Relaxed point defects in BaRa2Te3 (P-3m1)

Each is one defect in a periodic cell, named by the atoms that it adds and removes. Nearby atoms may have rearranged, and its site needn't be the most stable one. Unless it was free, the lattice is the bulk crystal's, which may come from another functional.

One Te vacancy (Ba8Ra16Te23, charge +2), relaxed in r2SCAN:
47
Lattice="-5.089 -8.8144 0 -10.178 0 0 0 0 -24.9408" pbc="T T T"
Te -10.174 -5.874 -22.931
Te -7.635 -1.469 -22.929
Te -2.541 -1.468 -22.926
Ra -10.182 -2.936 -20.791
Ra -12.599 -7.423 -20.666
Ra -7.786 -7.436 -20.653
Ra -5.091 -2.785 -20.659
Te -5.095 -8.782 -18.779
Te -7.601 -4.431 -18.791
Te -2.567 -4.425 -18.771
Te -5.101 -0.002 -18.617
Ra -5.092 -5.877 -16.545
Ra -10.187 -5.836 -16.489
Ra -7.692 -1.502 -16.484
Ra -2.523 -1.496 -16.485
Te -12.721 -7.35 -14.507
Te -7.633 -7.345 -14.505
Te -10.191 -2.942 -14.45
Te -5.101 -2.938 -14.5
Ba -5.093 -0.001 -12.454
Ba -5.095 -8.804 -12.441
Ba -7.632 -4.414 -12.441
Ba -2.566 -4.416 -12.439
Te -10.181 -5.875 -10.471
Te -5.095 -5.877 -10.465
Te -7.638 -1.468 -10.47
Te -2.546 -1.469 -10.468
Ra -12.736 -7.336 -8.38
Ra -7.615 -7.333 -8.373
Ra -5.091 -2.953 -8.381
Ra -10.18 -2.935 -8.363
Te -10.173 -8.813 -6.274
Te -7.635 -4.404 -6.203
Te -2.55 -4.413 -6.219
Te -10.175 -0.003 -6.208
Ra -10.173 -5.923 -4.235
Ra -5.085 -5.876 -4.166
Ra -7.576 -1.437 -4.235
Ra -2.577 -1.449 -4.235
Te -10.168 -2.936 -2.128
Te -12.76 -7.322 -1.909
Te -7.607 -7.331 -1.933
Te -5.086 -2.982 -1.918
Ba -12.539 -4.301 -0.174
Ba -7.782 -4.317 -0.171
Ba -10.172 -0.187 -0.169
Ba -5.089 -0.004 -0.018

One Te vacancy (Ba8Ra16Te23, charge +1, atomic moments summing to 0.1 μB), relaxed in r2SCAN:
47
Lattice="-5.089 -8.8144 0 -10.178 0 0 0 0 -24.9408" pbc="T T T"
Te -10.176 -5.878 -22.928
Te -7.634 -1.47 -22.93
Te -2.546 -1.468 -22.928
Ra -12.698 -7.37 -20.776
Ra -7.688 -7.374 -20.755
Ra -10.186 -2.942 -20.789
Ra -5.101 -2.898 -20.771
Te -5.092 -8.795 -18.738
Te -7.62 -4.418 -18.741
Te -2.571 -4.422 -18.733
Te -5.097 -0.002 -18.734
Ra -10.187 -5.871 -16.559
Ra -5.095 -5.88 -16.567
Ra -7.65 -1.477 -16.556
Ra -2.547 -1.476 -16.559
Te -12.721 -7.35 -14.49
Te -7.64 -7.348 -14.488
Te -10.184 -2.94 -14.491
Te -5.095 -2.935 -14.487
Ba -7.64 -4.409 -12.459
Ba -2.55 -4.409 -12.458
Ba -5.094 -0.002 -12.458
Ba -0.005 -0.001 -12.46
Te -10.181 -5.877 -10.46
Te -5.093 -5.877 -10.47
Te -7.639 -1.47 -10.46
Te -2.545 -1.47 -10.462
Ra -12.724 -7.345 -8.362
Ra -7.631 -7.345 -8.362
Ra -10.177 -2.938 -8.359
Ra -5.092 -2.941 -8.36
Te -7.636 -4.403 -6.225
Te -2.543 -4.407 -6.227
Te -10.176 -0.005 -6.227
Te -5.089 0.001 -6.233
Ra -10.171 -5.893 -4.171
Ra -5.087 -5.877 -4.153
Ra -7.611 -1.458 -4.172
Ra -2.554 -1.458 -4.171
Te -12.741 -7.334 -1.959
Te -7.611 -7.334 -1.968
Te -5.086 -2.961 -1.961
Te -10.173 -2.937 -2.007
Ba -12.637 -4.362 -0.075
Ba -7.686 -4.367 -0.056
Ba -10.166 -0.075 -0.06
Ba -10.173 -8.813 -0.002

One Ra vacancy (Ba8Ra15Te24, charge -2), loosely relaxed in r2SCAN:
47
Lattice="-5.089 -8.8144 0 -10.178 0 0 0 0 -24.9408" pbc="T T T"
Ba -10.187 -8.814 -24.926
Ba -7.647 -4.406 -24.907
Ba -2.547 -4.412 -24.914
Ba -10.18 -0.008 -24.911
Te -10.179 -5.914 -22.999
Te -5.09 -5.875 -22.976
Te -7.603 -1.45 -23
Te -2.579 -1.451 -23.006
Ra -10.187 -2.942 -20.805
Ra -12.762 -7.331 -20.678
Ra -7.606 -7.328 -20.698
Ra -5.1 -2.989 -20.691
Te -12.639 -4.356 -18.786
Te -7.724 -4.361 -18.785
Te -10.178 -0.103 -18.788
Te -10.194 -8.807 -18.718
Ra -10.182 -5.876 -16.603
Ra -7.635 -1.467 -16.6
Ra -2.542 -1.47 -16.602
Te -10.178 -2.939 -14.461
Te -12.636 -7.401 -14.404
Te -7.719 -7.393 -14.399
Te -5.088 -2.841 -14.398
Ba -5.078 -8.75 -12.599
Ba -7.571 -4.434 -12.596
Ba -2.584 -4.434 -12.584
Ba -10.168 -8.812 -12.49
Te -5.089 -5.876 -10.443
Te -10.178 -5.841 -10.415
Te -7.664 -1.488 -10.414
Te -2.51 -1.489 -10.41
Ra -12.71 -7.347 -8.407
Ra -7.628 -7.344 -8.401
Ra -10.171 -2.937 -8.389
Ra -5.082 -2.933 -8.404
Te -5.085 -8.806 -6.211
Te -7.615 -4.416 -6.212
Te -2.549 -4.413 -6.212
Te -5.079 -0.003 -6.214
Ra -10.183 -5.886 -4.117
Ra -5.085 -5.881 -4.121
Ra -7.632 -1.458 -4.117
Ra -2.547 -1.466 -4.122
Te -12.728 -7.343 -2.05
Te -7.625 -7.343 -2.044
Te -10.177 -2.938 -2.041
Te -5.087 -2.945 -2.042

One Ra vacancy (Ba8Ra15Te24, charge -1, atomic moments summing to 0.5 μB), loosely relaxed in r2SCAN:
47
Lattice="-5.089 -8.8144 0 -10.178 0 0 0 0 -24.9408" pbc="T T T"
Ba -5.098 -8.812 -24.928
Ba -7.636 -4.413 -24.928
Ba -2.553 -4.409 -24.929
Te -10.179 -5.913 -22.981
Te -7.61 -1.453 -22.985
Te -2.579 -1.45 -22.98
Te -5.088 -5.875 -22.945
Ra -10.184 -2.943 -20.883
Ra -12.748 -7.349 -20.742
Ra -7.616 -7.331 -20.741
Ra -5.11 -2.959 -20.742
Te -12.64 -4.358 -18.782
Te -7.742 -4.346 -18.793
Te -10.179 -0.122 -18.791
Te -5.092 -0.001 -18.716
Ra -10.172 -5.88 -16.586
Ra -7.632 -1.469 -16.589
Ra -2.543 -1.464 -16.585
Te -10.178 -2.941 -14.472
Te -12.621 -7.405 -14.401
Te -7.71 -7.393 -14.404
Te -5.088 -2.828 -14.403
Ba -5.066 -8.773 -12.554
Ba -7.583 -4.418 -12.551
Ba -2.569 -4.428 -12.553
Ba -10.168 -8.811 -12.428
Te -10.17 -5.851 -10.425
Te -5.085 -5.88 -10.449
Te -7.647 -1.48 -10.419
Te -2.515 -1.479 -10.429
Ra -12.726 -7.342 -8.387
Ra -7.63 -7.347 -8.386
Ra -10.174 -2.937 -8.369
Ra -5.085 -2.938 -8.383
Te -5.084 -8.808 -6.23
Te -7.629 -4.407 -6.226
Te -2.549 -4.414 -6.23
Te -5.089 -0.002 -6.238
Ra -10.176 -5.865 -4.12
Ra -5.091 -5.88 -4.127
Ra -7.644 -1.481 -4.123
Ra -2.537 -1.475 -4.115
Te -12.733 -7.344 -2.033
Te -7.632 -7.345 -2.037
Te -10.178 -2.938 -2.02
Te -5.092 -2.943 -2.032
Ba -5.091 0 -0.002

One Ba vacancy (Ba7Ra16Te24, charge -2), relaxed in r2SCAN:
47
Lattice="-5.089 -8.8144 0 -10.178 0 0 0 0 -24.9408" pbc="T T T"
Ba -2.544 -4.407 -24.936
Te -10.173 -5.878 -22.917
Te -2.636 -1.526 -22.851
Te -5.083 -5.764 -22.849
Te -7.532 -1.523 -22.85
Ra -7.569 -7.372 -20.958
Ra -10.165 -2.879 -20.955
Ra -12.754 -7.368 -20.942
Ra -5.078 -2.934 -20.822
Te -10.177 -8.774 -18.656
Te -5.088 -8.813 -18.68
Te -12.689 -4.426 -18.657
Te -7.667 -4.427 -18.658
Ra -10.174 -5.874 -16.628
Ra -5.083 -5.868 -16.644
Ra -7.623 -1.467 -16.646
Ra -2.543 -1.467 -16.644
Te -12.732 -7.347 -14.461
Te -7.629 -7.346 -14.459
Te -10.179 -2.927 -14.46
Te -5.091 -2.935 -14.469
Ba -10.18 -8.81 -12.467
Ba -5.089 -8.81 -12.467
Ba -7.635 -4.403 -12.466
Ba -2.545 -4.404 -12.467
Te -10.178 -5.871 -10.462
Te -5.088 -5.879 -10.473
Te -7.64 -1.459 -10.474
Te -2.537 -1.458 -10.475
Ra -12.723 -7.345 -8.305
Ra -7.644 -7.342 -8.302
Ra -10.182 -2.943 -8.301
Ra -5.093 -2.936 -8.323
Te -15.264 -8.813 -6.268
Te -7.596 -4.387 -6.292
Te -2.578 -4.387 -6.295
Te -5.086 -0.04 -6.293
Ra -10.181 -5.884 -4.116
Ra -5.096 -5.94 -3.983
Ra -2.506 -1.45 -3.996
Ra -7.688 -1.447 -3.984
Te -12.625 -7.296 -2.091
Te -7.726 -7.293 -2.088
Te -10.174 -3.056 -2.091
Te -5.085 -2.943 -2.024
Ba -7.633 -4.406 -0.001
Ba -5.089 0 -0.003

One Ba vacancy (Ba7Ra16Te24, charge -1, atomic moments summing to 0.5 μB), relaxed in r2SCAN:
47
Lattice="-5.089 -8.8144 0 -10.178 0 0 0 0 -24.9408" pbc="T T T"
Ba -2.544 -4.406 -24.938
Te -10.176 -5.876 -22.922
Te -2.631 -1.523 -22.851
Te -5.085 -5.749 -22.845
Te -7.517 -1.533 -22.844
Ra -12.742 -7.363 -20.901
Ra -7.591 -7.35 -20.899
Ra -10.154 -2.902 -20.899
Ra -5.079 -2.932 -20.758
Te -15.265 -8.813 -18.708
Te -10.173 -8.776 -18.672
Te -12.685 -4.426 -18.67
Te -7.656 -4.422 -18.67
Ra -10.172 -5.873 -16.606
Ra -5.08 -5.878 -16.623
Ra -7.63 -1.461 -16.624
Ra -2.534 -1.464 -16.623
Te -12.727 -7.348 -14.467
Te -7.626 -7.347 -14.467
Te -10.176 -2.93 -14.466
Te -5.088 -2.936 -14.476
Ba -10.178 -8.812 -12.467
Ba -5.088 -8.813 -12.468
Ba -7.633 -4.406 -12.468
Ba -2.544 -4.406 -12.468
Te -10.178 -5.874 -10.459
Te -5.088 -5.883 -10.468
Te -7.64 -1.464 -10.468
Te -2.539 -1.464 -10.469
Ra -12.731 -7.347 -8.324
Ra -7.635 -7.348 -8.323
Ra -10.185 -2.935 -8.323
Ra -5.094 -2.939 -8.342
Te -7.606 -4.391 -6.277
Te -2.579 -4.387 -6.278
Te -5.088 -0.038 -6.279
Te -10.176 0 -6.241
Ra -10.185 -5.882 -4.181
Ra -5.109 -5.913 -4.039
Ra -7.67 -1.465 -4.043
Ra -2.52 -1.45 -4.038
Te -12.632 -7.295 -2.089
Te -7.746 -7.281 -2.094
Te -10.176 -3.065 -2.094
Te -5.085 -2.939 -2.019
Ba -7.633 -4.406 -0.001
Ba -5.089 0.001 -0.001

One interstitial Ra atom (Ba8Ra17Te24, charge +2), loosely relaxed in r2SCAN:
49
Lattice="-5.089 -8.8144 0 -10.178 0 0 0 0 -24.9408" pbc="T T T"
Te -5.079 -5.867 -23.091
Te -7.624 -1.47 -23.089
Te -2.541 -1.471 -23.085
Te -10.185 -5.878 -22.909
Ra -13.006 -7.514 -21.055
Ra -7.33 -7.498 -21.087
Ra -10.157 -2.607 -21.071
Ra -5.065 -2.933 -20.983
Ra -10.165 -5.876 -19.578
Te -5.095 -8.813 -18.702
Te -7.474 -4.314 -18.712
Te -2.692 -4.324 -18.682
Te -5.094 -0.179 -18.698
Ra -5.088 -5.897 -16.456
Ra -7.657 -1.468 -16.464
Ra -2.52 -1.465 -16.461
Ra -10.221 -5.882 -15.943
Te -5.082 -2.934 -14.464
Te -12.807 -7.376 -14.358
Te -7.59 -7.369 -14.363
Te -10.189 -2.876 -14.358
Ba -7.597 -4.38 -12.311
Ba -2.597 -4.385 -12.309
Ba -5.101 -0.052 -12.309
Ba -0.02 -0.004 -12.279
Te -10.178 -5.874 -10.456
Te -5.091 -5.871 -10.388
Te -7.635 -1.469 -10.386
Te -2.554 -1.473 -10.387
Ra -12.712 -7.335 -8.323
Ra -7.648 -7.337 -8.323
Ra -10.182 -2.951 -8.324
Ra -5.095 -2.937 -8.299
Te -10.179 -8.811 -6.243
Te -5.09 -8.813 -6.248
Te -7.636 -4.407 -6.242
Te -2.545 -4.405 -6.24
Ra -10.174 -5.874 -4.212
Ra -5.085 -5.871 -4.207
Ra -7.627 -1.467 -4.206
Ra -2.544 -1.467 -4.207
Te -12.705 -7.335 -2.07
Te -7.645 -7.338 -2.068
Te -10.176 -2.951 -2.071
Te -5.087 -2.938 -2.056
Ba -15.253 -8.811 -0.263
Ba -10.167 -8.81 -0.186
Ba -12.71 -4.403 -0.189
Ba -7.625 -4.404 -0.188

Te in place of one Ra atom (Ba8Ra15Te25, charge +2), relaxed in r2SCAN:
48
Lattice="-5.089 -8.8144 0 -10.178 0 0 0 0 -24.9408" pbc="T T T"
Te -5.092 -5.873 -22.886
Te -10.183 -5.794 -22.794
Te -7.651 -1.478 -22.84
Te -2.482 -1.502 -22.805
Ra -10.107 -2.888 -20.879
Ra -12.736 -7.337 -20.809
Ra -7.63 -7.342 -20.808
Ra -5.087 -2.945 -20.812
Te -5.113 -0.014 -18.678
Te -5.118 -8.481 -18.435
Te -7.354 -4.601 -18.427
Te -2.951 -4.64 -18.352
Ra -10.186 -5.894 -16.58
Te -5.087 -5.874 -16.611
Ra -7.655 -1.467 -16.584
Ra -2.562 -1.46 -16.582
Te -13.097 -7.13 -14.795
Te -5.09 -3.38 -14.797
Te -7.408 -7.221 -14.731
Te -10.191 -2.949 -14.516
Ba -5.109 -8.81 -12.489
Ba -7.637 -4.43 -12.486
Ba -2.57 -4.425 -12.477
Ba -10.13 -8.782 -12.4
Te -10.176 -5.92 -10.568
Te -7.571 -1.435 -10.615
Te -2.583 -1.448 -10.569
Te -5.092 -5.881 -10.506
Ra -10.173 -2.934 -8.365
Ra -12.729 -7.344 -8.339
Ra -7.63 -7.343 -8.329
Ra -5.092 -2.947 -8.343
Te -10.176 -8.81 -6.264
Te -12.704 -4.396 -6.286
Te -7.636 -4.396 -6.28
Te -10.17 -0.009 -6.279
Ra -10.179 -5.875 -4.14
Ra -5.071 -5.864 -4.129
Ra -7.621 -1.46 -4.126
Ra -2.547 -1.469 -4.14
Te -12.697 -7.348 -1.968
Te -7.632 -7.343 -1.978
Te -10.173 -2.932 -1.984
Te -5.081 -2.909 -1.967
Ba -15.252 -8.793 -0.021
Ba -10.15 -8.796 0.001
Ba -12.715 -4.399 -0.005
Ba -7.61 -4.403 -0.023

Te in place of one Ra atom (Ba8Ra15Te25, charge -2), loosely relaxed in r2SCAN:
48
Lattice="-5.089 -8.8144 0 -10.178 0 0 0 0 -24.9408" pbc="T T T"
Ba -7.659 -4.39 -24.888
Ba -2.592 -4.426 -24.931
Ba -10.177 -0.012 -24.891
Ba -5.123 -0.018 -24.914
Te -10.259 -5.915 -23.018
Te -5.126 -5.886 -22.987
Te -2.601 -1.506 -23.023
Te -7.596 -1.432 -22.948
Ra -10.206 -2.999 -20.958
Ra -7.734 -7.402 -20.831
Ra -5.088 -3.061 -20.596
Ra -12.889 -7.236 -20.548
Te -7.828 -4.18 -18.773
Te -12.515 -4.226 -18.706
Te -10.005 -0.408 -18.725
Te -5.135 -0.004 -18.706
Te -5.887 -6.521 -18.225
Ra -10.099 -5.862 -16.556
Ra -2.494 -1.322 -16.558
Ra -7.493 -1.469 -16.428
Te -10.134 -2.897 -14.414
Te -12.569 -7.366 -14.336
Te -7.685 -7.335 -14.272
Te -4.993 -2.803 -14.313
Ba -15.207 -8.717 -12.539
Ba -12.689 -4.399 -12.534
Ba -7.522 -4.377 -12.528
Ba -10.123 -8.779 -12.392
Te -5.049 -5.842 -10.388
Te -7.632 -1.454 -10.36
Te -2.475 -1.459 -10.358
Te -10.144 -5.812 -10.347
Ra -12.687 -7.319 -8.359
Ra -7.596 -7.318 -8.359
Ra -5.053 -2.906 -8.363
Ra -10.145 -2.909 -8.341
Te -10.159 -8.793 -6.177
Te -5.079 -8.79 -6.177
Te -7.612 -4.397 -6.176
Te -2.537 -4.395 -6.155
Ra -10.169 -5.867 -4.097
Ra -5.09 -5.87 -4.099
Ra -7.631 -1.458 -4.111
Ra -2.542 -1.452 -4.096
Te -12.733 -7.348 -2.029
Te -7.633 -7.333 -1.996
Te -10.186 -2.934 -2.004
Te -5.109 -2.937 -2.028

Te in place of one Ra atom (Ba8Ra15Te25, charge -1, atomic moments summing to 0.5 μB), relaxed in r2SCAN:
48
Lattice="-5.089 -8.8144 0 -10.178 0 0 0 0 -24.9408" pbc="T T T"
Te -10.144 -5.922 -22.973
Te -5.075 -5.885 -22.998
Te -7.574 -1.464 -22.97
Te -2.528 -1.491 -22.957
Ra -10.069 -2.994 -20.968
Ra -12.681 -7.355 -20.869
Ra -7.577 -7.357 -20.734
Ra -5.067 -2.995 -20.72
Te -10.235 -8.789 -18.702
Te -7.67 -4.416 -18.707
Te -2.378 -4.069 -18.665
Te -0.225 -0.319 -18.66
Te -4.501 -6.204 -18.316
Ra -10.221 -5.884 -16.468
Ra -7.66 -1.439 -16.456
Ra -2.723 -1.378 -16.335
Te -10.235 -2.907 -14.409
Te -12.671 -7.383 -14.349
Te -7.778 -7.327 -14.298
Te -5.183 -2.832 -14.298
Ba -5.124 -8.726 -12.5
Ba -7.654 -4.399 -12.468
Ba -2.629 -4.415 -12.491
Ba -10.226 -8.787 -12.362
Te -5.126 -5.858 -10.387
Te -10.23 -5.825 -10.352
Te -7.707 -1.454 -10.355
Te -2.546 -1.47 -10.373
Ra -5.111 -2.915 -8.352
Ra -12.751 -7.327 -8.336
Ra -7.658 -7.33 -8.346
Ra -10.204 -2.919 -8.33
Te -10.194 -8.804 -6.188
Te -5.107 -8.797 -6.177
Te -7.639 -4.405 -6.179
Te -2.57 -4.399 -6.179
Ra -10.18 -5.869 -4.117
Ra -5.087 -5.875 -4.114
Ra -7.636 -1.463 -4.12
Ra -2.542 -1.467 -4.126
Te -12.71 -7.35 -2.005
Te -7.625 -7.348 -2.012
Te -10.17 -2.939 -2.007
Te -5.08 -2.942 -2.012
Ba -12.715 -4.415 -0.01
Ba -7.608 -4.419 -0.02
Ba -10.168 -0.004 -0.009
Ba -5.047 -0.022 -0.018

Te in place of one Ba atom (Ba7Ra16Te25, charge -2), relaxed in r2SCAN:
48
Lattice="-5.089 -8.8144 0 -10.178 0 0 0 0 -24.9408" pbc="T T T"
Te -6.129 -8.457 -23.283
Te -2.851 -1.984 -22.956
Te -10.178 -5.841 -22.908
Te -4.917 -5.57 -22.918
Te -7.371 -1.555 -22.894
Ra -10.19 -2.695 -21.085
Ra -12.844 -7.418 -21.007
Ra -7.784 -7.232 -20.69
Ra -5.194 -2.943 -20.618
Te -12.686 -4.412 -18.665
Te -10.25 -8.78 -18.605
Te -5.136 -8.758 -18.617
Te -7.746 -4.333 -18.59
Ra -10.228 -5.849 -16.589
Ra -5.076 -5.826 -16.612
Ra -2.553 -1.469 -16.625
Ra -7.691 -1.413 -16.571
Te -7.633 -7.336 -14.468
Te -12.741 -7.312 -14.435
Te -10.197 -2.925 -14.435
Te -5.1 -2.909 -14.449
Ba -10.168 -8.8 -12.467
Ba -5.089 -8.807 -12.467
Ba -7.628 -4.409 -12.471
Ba -2.546 -4.397 -12.451
Te -10.155 -5.882 -10.482
Te -5.074 -5.895 -10.496
Te -7.621 -1.47 -10.506
Te -2.515 -1.467 -10.498
Ra -5.065 -2.958 -8.37
Ra -12.693 -7.373 -8.336
Ra -7.608 -7.369 -8.325
Ra -10.141 -2.962 -8.33
Te -12.72 -4.406 -6.355
Te -7.545 -4.425 -6.346
Te -5.047 -0.079 -6.348
Te -10.128 -0.037 -6.307
Ra -10.136 -5.919 -4.208
Ra -5.025 -5.976 -4.056
Ra -7.611 -1.528 -4.048
Ra -2.459 -1.483 -4.045
Te -12.539 -7.416 -2.187
Te -7.674 -7.294 -2.208
Te -10.104 -3.101 -2.16
Te -5.019 -2.993 -2.081
Ba -12.59 -4.591 -0.219
Ba -7.576 -4.471 -0.028
Ba -4.918 -0.01 -0.012

Te in place of one Ba atom (Ba7Ra16Te25, charge -1, atomic moments summing to 0.5 μB), relaxed in r2SCAN:
48
Lattice="-5.089 -8.8144 0 -10.178 0 0 0 0 -24.9408" pbc="T T T"
Te -5.699 -8.496 -23.294
Te -2.729 -1.81 -22.961
Te -10.142 -5.902 -22.907
Te -4.887 -5.569 -22.949
Te -7.605 -1.477 -22.893
Ra -12.793 -7.343 -20.882
Ra -10.216 -2.866 -20.903
Ra -7.676 -7.321 -20.751
Ra -5.197 -2.879 -20.652
Te -10.212 -8.761 -18.653
Te -7.705 -4.399 -18.657
Te -2.563 -4.389 -18.681
Te -5.116 -8.8 -18.633
Ra -5.103 -5.864 -16.576
Ra -10.223 -5.849 -16.569
Ra -2.565 -1.457 -16.58
Ra -7.671 -1.448 -16.561
Te -12.737 -7.337 -14.471
Te -7.651 -7.334 -14.481
Te -10.191 -2.933 -14.468
Te -5.103 -2.932 -14.473
Ba -7.636 -4.415 -12.456
Ba -2.547 -4.412 -12.454
Ba -5.09 -0.003 -12.457
Ba -0.005 -0.002 -12.462
Te -10.168 -5.889 -10.482
Te -5.073 -5.899 -10.499
Te -7.631 -1.478 -10.497
Te -2.523 -1.48 -10.503
Ra -5.07 -2.964 -8.365
Ra -12.704 -7.37 -8.335
Ra -7.614 -7.369 -8.341
Ra -10.157 -2.966 -8.334
Te -7.56 -4.426 -6.329
Te -2.556 -4.412 -6.317
Te -5.046 -0.074 -6.332
Te -10.152 -0.03 -6.293
Ra -10.14 -5.915 -4.21
Ra -5.068 -5.97 -4.062
Ra -7.621 -1.495 -4.095
Ra -2.479 -1.476 -4.071
Te -12.589 -7.367 -2.168
Te -10.105 -3.065 -2.164
Te -7.709 -7.32 -2.103
Te -5.053 -2.981 -2.058
Ba -12.564 -4.512 -0.23
Ba -7.639 -4.454 -0.111
Ba -5.073 0.001 -0.105

Ra in place of one Te atom (Ba8Ra17Te23, charge +2), relaxed in r2SCAN:
48
Lattice="-5.089 -8.8144 0 -10.178 0 0 0 0 -24.9408" pbc="T T T"
Ra -5.026 -4.503 -23.264
Te -10.242 -5.971 -22.981
Te -7.509 -1.808 -22.921
Te -2.644 -1.749 -22.918
Ra -10.178 -3.045 -20.761
Ra -12.709 -7.451 -20.676
Ra -7.661 -7.452 -20.736
Ra -5.126 -2.599 -20.096
Te -7.642 -4.467 -18.68
Te -12.728 -4.449 -18.676
Te -10.172 -0.092 -18.711
Te -10.172 -8.551 -18.472
Ra -5.091 -5.935 -16.505
Ra -10.189 -5.756 -16.379
Ra -7.686 -1.459 -16.427
Ra -2.495 -1.434 -16.425
Te -5.078 -2.953 -14.504
Te -12.718 -7.346 -14.429
Te -7.628 -7.327 -14.417
Te -10.18 -2.881 -14.368
Ba -5.094 -8.79 -12.401
Ba -7.621 -4.396 -12.425
Ba -2.555 -4.405 -12.425
Ba -5.088 -0.015 -12.433
Te -10.172 -5.887 -10.469
Te -5.087 -5.864 -10.466
Te -7.643 -1.476 -10.451
Te -2.543 -1.483 -10.442
Ra -12.738 -7.348 -8.425
Ra -7.603 -7.346 -8.424
Ra -10.176 -2.969 -8.387
Ra -5.094 -2.962 -8.413
Te -5.082 -0.004 -6.348
Te -7.606 -4.444 -6.227
Te -2.589 -4.447 -6.231
Te -10.17 -0.054 -6.243
Ra -10.171 -5.958 -4.343
Ra -7.531 -1.466 -4.307
Ra -2.607 -1.463 -4.313
Ra -5.093 -5.976 -4.18
Te -10.154 -2.78 -2.333
Te -12.722 -7.467 -2.004
Te -7.677 -7.475 -2.046
Te -5.097 -3.197 -1.795
Ba -12.268 -4.441 -0.486
Ba -8.061 -4.481 -0.405
Ba -10.18 -0.115 -0.054
Ba -5.097 -0.1 -0.002

Ra in place of one Te atom (Ba8Ra17Te23, charge +4), loosely relaxed in r2SCAN:
48
Lattice="-5.089 -8.8144 0 -10.178 0 0 0 0 -24.9408" pbc="T T T"
Te -10.097 -5.904 -23.337
Te -5.225 -5.833 -22.922
Te -2.672 -1.389 -22.942
Te -7.908 -1.323 -22.536
Ra -12.565 -6.892 -21.332
Ra -10.513 -3.288 -21.3
Ra -7.857 -7.222 -21.079
Ra -5.102 -2.939 -20.914
Ra -8.456 -0.975 -19.172
Te -10.409 -8.78 -18.701
Te -2.637 -4.38 -18.742
Te -7.792 -4.19 -18.701
Ra -10.263 -5.831 -16.505
Ra -5.111 -5.662 -16.306
Ra -2.78 -1.556 -16.332
Ra -7.427 -1.618 -15.666
Te -7.645 -7.341 -14.594
Te -12.787 -7.27 -14.476
Te -10.305 -2.914 -14.48
Te -4.924 -3.05 -14.106
Ba -5.169 -8.782 -12.308
Ba -10.121 -8.745 -12.206
Ba -7.689 -4.506 -12.211
Ba -12.651 -4.462 -12.145
Te -7.639 -1.466 -10.554
Te -5.109 -5.891 -10.403
Te -2.531 -1.455 -10.387
Te -10.148 -5.9 -10.322
Ra -12.743 -7.373 -8.293
Ra -10.16 -2.918 -8.288
Ra -5.115 -2.927 -8.308
Ra -7.62 -7.357 -8.233
Te -2.548 -4.403 -6.272
Te -10.199 -8.811 -6.225
Te -7.646 -4.394 -6.223
Te -10.17 -0.004 -6.236
Ra -10.204 -5.858 -4.213
Ra -5.085 -5.88 -4.245
Ra -7.658 -1.451 -4.214
Ra -2.532 -1.457 -4.247
Te -5.104 -2.922 -2.117
Te -12.782 -7.357 -1.998
Te -7.655 -7.323 -2.047
Te -10.199 -2.892 -1.994
Ba -7.584 -4.367 -0.295
Ba -2.616 -4.357 -0.319
Ba -5.07 -0.028 -0.308
Ba -5.154 -8.771 -0.143

Ra in place of one Te atom (Ba8Ra17Te23, charge -2), relaxed in r2SCAN:
48
Lattice="-5.089 -8.8144 0 -10.178 0 0 0 0 -24.9408" pbc="T T T"
Ba -5.078 0.001 -24.896
Ra -5.116 -5.808 -23.192
Te -10.193 -5.885 -22.933
Te -7.613 -1.512 -22.936
Te -2.551 -1.493 -22.919
Ra -10.173 -2.954 -20.864
Ra -12.59 -7.439 -20.688
Ra -7.72 -7.407 -20.714
Ra -5.065 -2.747 -20.637
Te -12.715 -4.405 -18.676
Te -10.167 -0.05 -18.651
Te -7.652 -4.387 -18.643
Te -10.156 -8.784 -18.535
Ra -5.081 -5.886 -16.639
Ra -2.507 -1.502 -16.553
Ra -10.18 -5.835 -16.544
Ra -7.651 -1.483 -16.54
Te -7.624 -7.35 -14.453
Te -12.729 -7.34 -14.439
Te -5.082 -2.962 -14.444
Te -10.18 -2.942 -14.405
Ba -15.264 -8.813 -12.451
Ba -7.627 -4.415 -12.453
Ba -5.087 -0.007 -12.466
Ba -12.723 -4.413 -12.449
Te -5.086 -5.878 -10.463
Te -10.177 -5.881 -10.446
Te -7.634 -1.475 -10.448
Te -2.542 -1.474 -10.444
Ra -12.738 -7.345 -8.351
Ra -7.623 -7.343 -8.361
Ra -5.09 -2.953 -8.353
Ra -10.179 -2.943 -8.324
Te -10.174 -8.811 -6.323
Te -5.1 -8.796 -6.252
Te -7.622 -4.424 -6.26
Te -2.555 -4.412 -6.24
Ra -10.18 -5.945 -4.158
Ra -2.617 -1.44 -4.15
Ra -5.086 -5.881 -4.061
Ra -7.595 -1.446 -4.15
Te -10.207 -2.937 -2.261
Te -12.706 -7.369 -2.03
Te -7.612 -7.34 -1.98
Te -5.106 -2.918 -2.032
Ba -12.528 -4.293 -0.179
Ba -7.9 -4.275 -0.213
Ba -10.169 -0.272 -0.166
